Relaxed structures from a DFT study of Bi at the Σ3 (112)[1-10] symmetric tilt grain boundary in fcc Cu

They can include metastable forms and reference structures, such as a clean host or a free molecule. Learned potentials proposed many of the starting structures, and made any amorphous part.

A periodic cell (BiCu231), relaxed in r2SCAN with the first 20 atoms held:
232
Lattice="5.0567 6.1932 0 -5.0567 6.1932 0 0 0 42.5377" pbc="T T T"
Cu 0 0.061 0.922
Cu -1.264 4.151 0.874
Cu 1.264 4.15 0.874
Cu -2.528 6.254 0.922
Cu 0 6.254 0.922
Cu 2.528 6.254 0.922
Cu -1.264 10.344 0.874
Cu 1.264 10.344 0.874
Cu -2.529 3.63 40.982
Cu 0 3.63 40.982
Cu 2.529 3.63 40.982
Cu 0 9.823 40.982
Cu -3.793 5.758 41.424
Cu -1.264 5.758 41.424
Cu 1.264 5.758 41.424
Cu 3.793 5.758 41.424
Cu -1.264 1.926 42.401
Cu 1.264 1.926 42.401
Cu -1.264 8.119 42.401
Cu 1.264 8.119 42.401
Cu 0.001 2.323 2.015
Cu -2.527 8.516 2.015
Cu 0.001 8.517 2.016
Cu 2.53 8.516 2.015
Cu -3.791 6.569 2.945
Cu -1.263 6.569 2.945
Cu 1.266 6.569 2.945
Cu 3.794 6.569 2.945
Cu -2.525 4.484 3.225
Cu 0.003 4.484 3.226
Cu 2.532 4.484 3.225
Cu 0.003 10.678 3.226
Cu -1.262 2.516 4.191
Cu 1.267 2.516 4.19
Cu -1.262 8.709 4.191
Cu 1.267 8.709 4.19
Cu 0.002 0.461 5.008
Cu -2.527 6.653 5.008
Cu 0.001 6.653 5.008
Cu 2.53 6.654 5.008
Cu -1.263 4.589 5.532
Cu 1.265 4.589 5.531
Cu -1.264 10.782 5.532
Cu 1.265 10.782 5.532
Cu 0.001 2.55 6.367
Cu -2.528 8.743 6.367
Cu 0.001 8.743 6.367
Cu 2.529 8.743 6.367
Cu -3.793 6.669 7.125
Cu -1.265 6.669 7.126
Cu 1.263 6.668 7.125
Cu 3.792 6.669 7.125
Cu -2.531 4.607 7.765
Cu -0.002 4.606 7.766
Cu 2.526 4.607 7.766
Cu -0.002 10.8 7.766
Cu -1.267 2.549 8.542
Cu 1.262 2.55 8.543
Cu -1.266 8.743 8.542
Cu 1.262 8.742 8.542
Cu -0.004 0.479 9.277
Cu -2.532 6.672 9.278
Cu -0.004 6.672 9.278
Cu 2.525 6.672 9.278
Cu -1.269 4.609 9.965
Cu 1.26 4.609 9.967
Cu -1.269 10.803 9.967
Cu 1.259 10.802 9.967
Cu -0.006 2.547 10.719
Cu -2.533 8.74 10.719
Cu -0.005 8.739 10.719
Cu 2.524 8.74 10.718
Cu -3.8 6.673 11.446
Cu -1.27 6.672 11.445
Cu 1.26 6.673 11.446
Cu 3.787 6.673 11.447
Cu -2.535 4.608 12.151
Cu -0.008 4.608 12.151
Cu 2.521 4.609 12.154
Cu -0.007 10.802 12.154
Cu -1.272 2.544 12.901
Cu 1.255 2.544 12.898
Cu -1.272 8.737 12.898
Cu 1.259 8.737 12.899
Cu -0.01 0.478 13.622
Cu -2.537 6.671 13.615
Cu -0.008 6.671 13.615
Cu 2.521 6.671 13.622
Cu -1.273 4.605 14.333
Cu 1.25 4.607 14.33
Cu -1.274 10.797 14.333
Cu 1.26 10.8 14.331
Cu -0.011 2.54 15.09
Cu -2.542 8.733 15.08
Cu -0.006 8.733 15.08
Cu 2.519 8.733 15.09
Cu -3.801 6.675 15.792
Cu -1.275 6.667 15.785
Cu 1.252 6.675 15.792
Cu 3.782 6.666 15.8
Cu -2.539 4.601 16.514
Cu -0.012 4.601 16.514
Cu 2.5 4.606 16.496
Cu 0.006 10.799 16.497
Cu -1.276 2.521 17.28
Cu 1.25 2.546 17.285
Cu -1.277 8.722 17.25
Cu 1.254 8.738 17.285
Cu -0.004 0.485 17.966
Cu -2.546 6.657 17.953
Cu -0.009 6.657 17.954
Cu 2.506 6.677 17.966
Cu -1.277 10.811 18.591
Cu -1.277 4.529 18.674
Cu 1.252 4.598 18.726
Cu 1.25 10.79 18.727
Cu -0.004 2.532 19.529
Cu -2.533 8.732 19.461
Cu -0.024 8.731 19.46
Cu 2.505 8.725 19.528
Cu -1.28 6.473 20.036
Cu -3.813 6.654 20.122
Cu 1.255 6.653 20.123
Cu 3.777 6.678 20.107
Cu -1.279 10.486 20.906
Cu -1.279 3.996 21.11
Cu 1.258 3.993 21.126
Cu 1.241 10.181 21.128
Cu -2.589 5.861 22.069
Cu 0.028 5.862 22.069
Cu 2.517 5.978 22.081
Bi -1.274 8.183 22.124
Cu -0.018 12.172 22.08
Cu -1.277 1.882 22.423
Cu 1.148 1.861 22.517
Cu 1.357 8.052 22.522
Cu -2.52 3.854 23.391
Cu -0.034 3.855 23.389
Cu 2.458 3.945 23.421
Cu 0.047 10.14 23.423
Cu -1.277 5.916 24.208
Cu -3.795 5.973 24.193
Cu 1.241 5.972 24.193
Cu 3.779 5.966 24.18
Cu -0.023 1.824 24.793
Cu -2.554 8.023 24.826
Cu 0.004 8.023 24.826
Cu 2.529 8.016 24.795
Cu -1.275 3.861 25.599
Cu 1.241 3.873 25.591
Cu -1.275 10.071 25.578
Cu 1.266 10.067 25.592
Cu -2.538 5.938 26.335
Cu -0.011 5.938 26.334
Cu 2.518 5.934 26.324
Cu -0.011 12.128 26.324
Cu -1.273 1.791 27.007
Cu 1.247 1.797 27.012
Cu -1.273 7.994 27.006
Cu 1.263 7.99 27.012
Cu -2.536 3.848 27.766
Cu -0.011 3.847 27.766
Cu 2.519 3.848 27.759
Cu -0.009 10.041 27.759
Cu -3.802 5.902 28.489
Cu -1.273 5.905 28.494
Cu 1.256 5.902 28.489
Cu 3.784 5.901 28.486
Cu -0.009 1.765 29.196
Cu -2.537 7.958 29.192
Cu -0.007 7.959 29.192
Cu 2.522 7.958 29.197
Cu -1.272 3.817 29.939
Cu 1.257 3.817 29.937
Cu -1.272 10.01 29.933
Cu 1.256 10.011 29.937
Cu -2.537 5.873 30.661
Cu -0.006 5.873 30.66
Cu 2.522 5.873 30.658
Cu -0.008 12.066 30.658
Cu -1.27 1.735 31.377
Cu 1.258 1.734 31.375
Cu -1.271 7.928 31.372
Cu 1.258 7.927 31.375
Cu -2.535 3.788 32.113
Cu -0.006 3.788 32.113
Cu 2.524 3.788 32.11
Cu -0.006 9.982 32.111
Cu -3.799 5.841 32.833
Cu -1.269 5.841 32.832
Cu 1.26 5.841 32.833
Cu 3.787 5.841 32.833
Cu -0.004 1.704 33.547
Cu -2.532 7.898 33.546
Cu -0.005 7.898 33.546
Cu 2.524 7.898 33.547
Cu -1.268 3.757 34.295
Cu 1.261 3.757 34.293
Cu -1.268 9.95 34.293
Cu 1.26 9.95 34.294
Cu -2.531 5.811 35.003
Cu -0.003 5.811 35.003
Cu 2.525 5.811 35.004
Cu -0.003 12.004 35.004
Cu -1.267 1.676 35.715
Cu 1.262 1.675 35.714
Cu -1.266 7.87 35.715
Cu 1.262 7.869 35.714
Cu -2.53 3.728 36.487
Cu -0.001 3.728 36.487
Cu 2.527 3.728 36.486
Cu -0.002 9.921 36.486
Cu -3.794 5.778 37.168
Cu -1.265 5.779 37.168
Cu 1.263 5.779 37.168
Cu 3.791 5.778 37.168
Cu -0.001 1.648 37.873
Cu -2.529 7.841 37.873
Cu 0 7.841 37.874
Cu 2.527 7.841 37.873
Cu -1.264 3.696 38.701
Cu 1.264 3.696 38.7
Cu -1.264 9.889 38.7
Cu 1.264 9.889 38.701
Cu -2.528 5.742 39.316
Cu 0 5.743 39.316
Cu 2.528 5.742 39.316
Cu 0 11.936 39.315
Cu -1.263 1.617 40.021
Cu 1.265 1.617 40.021
Cu -1.263 7.81 40.021
Cu 1.266 7.81 40.021

A periodic cell (BiCu231), relaxed in r2SCAN with the first 20 atoms held:
232
Lattice="5.0567 6.1932 0 -5.0567 6.1932 0 0 0 42.5377" pbc="T T T"
Cu 0 0.061 0.922
Cu -1.264 4.151 0.874
Cu 1.264 4.15 0.874
Cu -2.528 6.254 0.922
Cu 0 6.254 0.922
Cu 2.528 6.254 0.922
Cu -1.264 10.344 0.874
Cu 1.264 10.344 0.874
Cu -2.529 3.63 40.982
Cu 0 3.63 40.982
Cu 2.529 3.63 40.982
Cu 0 9.823 40.982
Cu -3.793 5.758 41.424
Cu -1.264 5.758 41.424
Cu 1.264 5.758 41.424
Cu 3.793 5.758 41.424
Cu -1.264 1.926 42.401
Cu 1.264 1.926 42.401
Cu -1.264 8.119 42.401
Cu 1.264 8.119 42.401
Cu 0.001 2.322 2.018
Cu -2.527 8.515 2.018
Cu 0.001 8.515 2.018
Cu 2.53 8.515 2.018
Cu -3.791 6.566 2.947
Cu -1.263 6.565 2.948
Cu 1.266 6.566 2.947
Cu 3.794 6.566 2.947
Cu -2.526 4.48 3.233
Cu 0.003 4.48 3.234
Cu 2.531 4.48 3.233
Cu 0.003 10.674 3.234
Cu -1.262 2.51 4.197
Cu 1.267 2.51 4.197
Cu -1.262 8.703 4.197
Cu 1.266 8.703 4.197
Cu 0.002 0.452 5.014
Cu -2.527 6.644 5.014
Cu 0.001 6.644 5.014
Cu 2.53 6.645 5.013
Cu -1.264 4.58 5.542
Cu 1.265 4.58 5.542
Cu -1.264 10.773 5.542
Cu 1.265 10.773 5.542
Cu 0.001 2.54 6.376
Cu -2.528 8.733 6.377
Cu 0 8.733 6.376
Cu 2.529 8.733 6.376
Cu -3.793 6.658 7.136
Cu -1.266 6.658 7.136
Cu 1.263 6.658 7.134
Cu 3.791 6.658 7.134
Cu -2.531 4.596 7.778
Cu -0.002 4.596 7.778
Cu 2.526 4.596 7.778
Cu -0.003 10.789 7.778
Cu -1.266 2.538 8.554
Cu 1.262 2.538 8.556
Cu -1.267 8.731 8.556
Cu 1.261 8.731 8.554
Cu -0.005 0.467 9.29
Cu -2.532 6.66 9.293
Cu -0.003 6.66 9.29
Cu 2.525 6.66 9.29
Cu -1.268 4.597 9.98
Cu 1.26 4.597 9.983
Cu -1.27 10.791 9.983
Cu 1.258 10.79 9.98
Cu -0.004 2.534 10.734
Cu -2.534 8.727 10.738
Cu -0.005 8.727 10.734
Cu 2.523 8.727 10.731
Cu -3.8 6.661 11.462
Cu -1.268 6.66 11.462
Cu 1.259 6.66 11.462
Cu 3.785 6.66 11.462
Cu -2.536 4.595 12.163
Cu -0.005 4.595 12.171
Cu 2.521 4.595 12.176
Cu -0.01 10.788 12.171
Cu -1.273 2.53 12.915
Cu 1.256 2.531 12.923
Cu -1.27 8.725 12.923
Cu 1.259 8.724 12.915
Cu -0.012 0.465 13.639
Cu -2.536 6.66 13.632
Cu -0.004 6.658 13.639
Cu 2.52 6.658 13.641
Cu -1.274 4.595 14.342
Cu 1.256 10.788 14.342
Cu 1.257 4.594 14.363
Cu -1.275 10.788 14.363
Cu -0.02 2.53 15.103
Cu -2.537 8.726 15.11
Cu 0.002 8.723 15.104
Cu 2.519 8.716 15.106
Cu -3.807 6.663 15.804
Cu -1.271 6.662 15.805
Cu 1.259 6.658 15.823
Cu 3.777 6.659 15.822
Cu -2.54 4.571 16.502
Cu -0.023 4.594 16.524
Cu 0.001 10.787 16.525
Cu 2.517 4.596 16.561
Cu -1.286 2.506 17.32
Cu 1.226 2.533 17.275
Cu -1.25 8.726 17.277
Cu 1.262 8.699 17.32
Cu -2.541 6.583 17.945
Cu -0.014 0.475 17.987
Cu -0.01 6.668 17.987
Cu 2.516 6.661 18.017
Cu -1.298 4.513 18.687
Cu 1.185 4.628 18.714
Cu 1.276 10.706 18.687
Cu -1.206 10.822 18.716
Cu -0.128 2.525 19.655
Cu 0.103 8.718 19.656
Cu 2.516 8.711 19.677
Bi -2.541 8.671 19.825
Cu -3.888 6.418 20.128
Cu -1.196 6.42 20.128
Cu 1.27 6.608 20.17
Cu 3.76 6.608 20.17
Cu -1.303 4.179 21.157
Cu 1.162 4.264 21.236
Cu 1.274 10.371 21.158
Cu -1.189 10.458 21.237
Cu -2.542 6.102 22.152
Cu -0.022 6.128 22.193
Cu 2.515 6.119 22.189
Cu -0.005 12.322 22.194
Cu -1.276 2.023 22.301
Cu 1.249 8.216 22.302
Cu 1.238 2 22.508
Cu -1.263 8.194 22.509
Cu -2.541 3.935 23.368
Cu -0.042 3.942 23.394
Cu 2.515 3.949 23.388
Cu 0.016 10.135 23.395
Cu -3.795 5.977 24.237
Cu -1.287 5.977 24.236
Cu 1.248 5.958 24.24
Cu 3.783 5.958 24.24
Cu -0.028 1.837 24.72
Cu 0.005 8.03 24.721
Cu 2.517 8.029 24.67
Cu -2.54 8.039 24.75
Cu -1.285 3.858 25.569
Cu 1.246 3.855 25.571
Cu -1.269 10.049 25.572
Cu 1.262 10.052 25.569
Cu -2.539 5.919 26.349
Cu -0.015 5.916 26.341
Cu 2.517 5.915 26.336
Cu -0.007 12.11 26.341
Cu -1.279 1.781 26.95
Cu 1.25 1.781 26.966
Cu -1.27 7.975 26.965
Cu 1.259 7.975 26.95
Cu -0.013 3.824 27.747
Cu 2.518 3.823 27.745
Cu -0.007 10.018 27.747
Cu -2.538 3.824 27.751
Cu -3.802 5.886 28.49
Cu -1.273 5.886 28.49
Cu 1.255 5.886 28.482
Cu 3.783 5.886 28.482
Cu -0.011 1.748 29.166
Cu -2.536 7.941 29.169
Cu -0.005 7.941 29.166
Cu 2.521 7.941 29.164
Cu -1.272 3.799 29.924
Cu 1.257 3.799 29.92
Cu -1.271 9.992 29.92
Cu 1.256 9.992 29.924
Cu 2.522 5.857 30.648
Cu -2.535 5.857 30.653
Cu -0.006 5.857 30.65
Cu -0.008 12.051 30.65
Cu -1.271 1.719 31.355
Cu 1.258 1.72 31.355
Cu -1.269 7.913 31.355
Cu 1.259 7.913 31.355
Cu -2.534 3.773 32.101
Cu -0.005 3.773 32.1
Cu 2.523 3.773 32.098
Cu -0.006 9.967 32.1
Cu -3.798 5.829 32.823
Cu -1.269 5.829 32.823
Cu 1.26 5.829 32.823
Cu 3.787 5.829 32.823
Cu -0.004 1.693 33.533
Cu -2.532 7.886 33.533
Cu -0.004 7.886 33.533
Cu 2.524 7.886 33.535
Cu -1.268 3.747 34.284
Cu 1.261 3.747 34.283
Cu -1.268 9.94 34.284
Cu 1.261 9.94 34.284
Cu -2.531 5.802 34.996
Cu -0.003 5.803 34.996
Cu 2.526 5.802 34.995
Cu -0.003 11.995 34.996
Cu -1.266 1.668 35.706
Cu 1.262 1.668 35.706
Cu -1.266 7.861 35.706
Cu 1.262 7.862 35.706
Cu -2.53 3.721 36.48
Cu -0.002 3.722 36.479
Cu 2.527 3.721 36.479
Cu -0.002 9.915 36.479
Cu -3.794 5.773 37.163
Cu -1.265 5.773 37.163
Cu 1.263 5.773 37.163
Cu 3.791 5.773 37.163
Cu 0 1.644 37.868
Cu -2.529 7.836 37.868
Cu 0 7.837 37.868
Cu 2.528 7.837 37.868
Cu -1.264 3.693 38.696
Cu 1.264 3.693 38.696
Cu -1.264 9.886 38.697
Cu 1.264 9.886 38.696
Cu -2.528 5.74 39.314
Cu 0.001 5.74 39.313
Cu 2.529 5.74 39.313
Cu 0 11.933 39.313
Cu -1.263 1.616 40.019
Cu 1.266 1.616 40.019
Cu -1.263 7.809 40.019
Cu 1.266 7.809 40.019

A periodic cell (BiCu231), relaxed in r2SCAN with the first 20 atoms held:
232
Lattice="5.0567 6.1932 0 -5.0567 6.1932 0 0 0 42.5377" pbc="T T T"
Cu 0 0.061 0.922
Cu -1.264 4.151 0.874
Cu 1.264 4.15 0.874
Cu -2.528 6.254 0.922
Cu 0 6.254 0.922
Cu 2.528 6.254 0.922
Cu -1.264 10.344 0.874
Cu 1.264 10.344 0.874
Cu -2.529 3.63 40.982
Cu 0 3.63 40.982
Cu 2.529 3.63 40.982
Cu 0 9.823 40.982
Cu -3.793 5.758 41.424
Cu -1.264 5.758 41.424
Cu 1.264 5.758 41.424
Cu 3.793 5.758 41.424
Cu -1.264 1.926 42.401
Cu 1.264 1.926 42.401
Cu -1.264 8.119 42.401
Cu 1.264 8.119 42.401
Cu 0.001 2.325 2.013
Cu -2.527 8.518 2.013
Cu 0.001 8.518 2.014
Cu 2.53 8.518 2.013
Cu -3.791 6.574 2.944
Cu -1.263 6.574 2.945
Cu 1.265 6.574 2.945
Cu 3.794 6.574 2.944
Cu -2.526 4.49 3.219
Cu 0.003 4.49 3.219
Cu 2.531 4.49 3.218
Cu 0.002 10.684 3.219
Cu -1.262 2.526 4.186
Cu 1.267 2.526 4.186
Cu -1.262 8.72 4.186
Cu 1.266 8.719 4.186
Cu 0.001 0.475 5.005
Cu -2.527 6.667 5.006
Cu 0.001 6.668 5.006
Cu 2.529 6.668 5.005
Cu -1.264 4.603 5.523
Cu 1.265 4.604 5.523
Cu -1.264 10.797 5.523
Cu 1.264 10.797 5.523
Cu 0 2.567 6.36
Cu -2.528 8.76 6.361
Cu -0.001 8.76 6.361
Cu 2.528 8.76 6.361
Cu -3.795 6.687 7.12
Cu -1.266 6.686 7.121
Cu 1.264 6.686 7.121
Cu 3.791 6.687 7.119
Cu -2.532 4.626 7.757
Cu -0.003 4.626 7.756
Cu 2.526 4.626 7.757
Cu -0.004 10.819 7.758
Cu -1.267 2.57 8.533
Cu 1.261 2.571 8.533
Cu -1.267 8.763 8.535
Cu 1.261 8.763 8.534
Cu -0.005 0.5 9.271
Cu -2.533 6.694 9.27
Cu -0.003 6.694 9.27
Cu 2.526 6.693 9.271
Cu -1.27 4.632 9.956
Cu 1.259 4.633 9.957
Cu -1.269 10.825 9.96
Cu 1.258 10.825 9.957
Cu -0.006 2.571 10.707
Cu -2.535 8.764 10.709
Cu -0.004 8.764 10.71
Cu 2.524 8.764 10.707
Cu -3.8 6.698 11.436
Cu -1.27 6.699 11.434
Cu 1.26 6.698 11.437
Cu 3.787 6.697 11.441
Cu -2.535 4.634 12.14
Cu -0.008 4.634 12.14
Cu 2.52 4.635 12.146
Cu -0.006 10.828 12.146
Cu -1.272 2.569 12.886
Cu 1.252 2.571 12.886
Cu -1.272 8.766 12.884
Cu 1.261 8.764 12.887
Cu -0.009 0.506 13.616
Cu -2.538 6.7 13.603
Cu -0.008 6.7 13.603
Cu 2.521 6.699 13.616
Cu -1.274 4.634 14.317
Cu 1.248 4.636 14.322
Cu 3.784 4.637 14.326
Cu 1.263 10.829 14.323
Cu -0.018 2.571 15.074
Cu -2.543 8.764 15.057
Cu -0.005 8.764 15.058
Cu 2.527 8.765 15.075
Cu -3.802 6.705 15.784
Cu -1.275 6.697 15.769
Cu 1.252 6.705 15.784
Cu 3.782 6.706 15.802
Cu -2.527 4.636 16.504
Cu -0.024 4.636 16.502
Cu 2.497 4.639 16.485
Cu 0.01 10.832 16.486
Cu 1.228 2.574 17.237
Cu -1.277 8.751 17.214
Cu 1.276 8.767 17.238
Cu -1.276 2.573 17.296
Cu -0.002 0.523 17.98
Cu -2.537 6.677 17.951
Cu -0.019 6.678 17.951
Cu 2.505 6.716 17.98
Cu 3.779 4.65 18.565
Cu -1.276 4.619 18.713
Cu 1.235 4.622 18.688
Cu 1.268 10.815 18.69
Cu -2.612 8.7 19.353
Cu 0.055 8.702 19.351
Cu -0.027 2.567 19.561
Cu 2.528 8.76 19.559
Cu -3.8 6.667 20.136
Cu -1.279 6.689 20.129
Cu 1.241 6.67 20.136
Cu 3.778 6.704 20.13
Cu 1.121 4.127 21.122
Cu -1.279 4.154 21.113
Bi -1.279 10.134 21.125
Cu 1.379 10.313 21.126
Cu -2.535 6.047 22.118
Cu -0.022 6.048 22.118
Cu 2.482 6.093 22.148
Cu 0.018 12.288 22.149
Cu -1.277 1.989 22.325
Cu 1.26 1.962 22.427
Cu 1.244 8.153 22.44
Cu -1.278 8.019 22.752
Cu -2.519 3.916 23.376
Cu -0.034 3.918 23.373
Cu 2.451 3.909 23.491
Cu 0.051 10.103 23.491
Cu -3.785 5.975 24.222
Cu -1.277 5.961 24.237
Cu 1.231 5.975 24.221
Cu 3.78 5.967 24.219
Cu -0.018 1.841 24.719
Cu 2.525 8.032 24.722
Cu -2.564 8.023 24.855
Cu 0.013 8.023 24.855
Cu -1.275 3.866 25.582
Cu 1.222 3.871 25.611
Cu -1.275 10.061 25.614
Cu 1.284 10.065 25.611
Cu 2.512 5.931 26.333
Cu -0.004 12.125 26.334
Cu -2.533 5.931 26.364
Cu -0.016 5.931 26.364
Cu -1.273 1.792 26.97
Cu 1.237 1.791 27.011
Cu -1.273 7.985 27.034
Cu 1.272 7.984 27.011
Cu -2.529 3.839 27.777
Cu -0.018 3.839 27.777
Cu 2.512 3.84 27.771
Cu -0.002 10.033 27.772
Cu -3.803 5.898 28.503
Cu -1.272 5.898 28.518
Cu 1.257 5.898 28.503
Cu 3.784 5.899 28.484
Cu -0.015 1.76 29.195
Cu -2.542 7.953 29.203
Cu -0.001 7.954 29.203
Cu 2.528 7.953 29.196
Cu 1.254 3.812 29.946
Cu -1.271 10.006 29.939
Cu 1.259 10.006 29.946
Cu -1.271 3.812 29.952
Cu -2.537 5.869 30.673
Cu -0.004 5.868 30.673
Cu 2.525 5.869 30.663
Cu -0.01 12.062 30.663
Cu -1.27 1.73 31.382
Cu 1.255 1.731 31.38
Cu -1.27 7.924 31.378
Cu 1.262 7.923 31.379
Cu -2.534 3.783 32.122
Cu -0.005 3.783 32.122
Cu 2.523 3.784 32.116
Cu -0.006 9.977 32.116
Cu -3.799 5.838 32.838
Cu -1.269 5.838 32.841
Cu 1.261 5.838 32.838
Cu 3.788 5.837 32.837
Cu -0.004 1.701 33.553
Cu -2.532 7.895 33.551
Cu -0.004 7.895 33.55
Cu 2.524 7.894 33.553
Cu -1.268 3.754 34.301
Cu 1.261 3.754 34.299
Cu -1.267 9.948 34.298
Cu 1.26 9.948 34.299
Cu -2.532 5.808 35.008
Cu -0.002 5.809 35.008
Cu 2.527 5.809 35.007
Cu -0.003 12.002 35.008
Cu -1.266 1.674 35.719
Cu 1.263 1.674 35.719
Cu -1.266 7.867 35.718
Cu 1.262 7.868 35.718
Cu -2.53 3.726 36.491
Cu -0.002 3.726 36.491
Cu 2.527 3.726 36.49
Cu -0.001 9.919 36.49
Cu -3.794 5.777 37.171
Cu -1.265 5.777 37.17
Cu 1.264 5.777 37.171
Cu 3.792 5.777 37.171
Cu 0 1.646 37.876
Cu -2.528 7.84 37.876
Cu 0 7.839 37.876
Cu 2.528 7.84 37.876
Cu -1.264 3.694 38.703
Cu 1.264 3.694 38.703
Cu -1.264 9.887 38.702
Cu 1.265 9.887 38.703
Cu -2.528 5.741 39.317
Cu 0.001 5.741 39.317
Cu 2.529 5.741 39.318
Cu 0 11.934 39.318
Cu -1.263 1.616 40.022
Cu 1.266 1.616 40.022
Cu -1.263 7.809 40.022
Cu 1.266 7.809 40.022
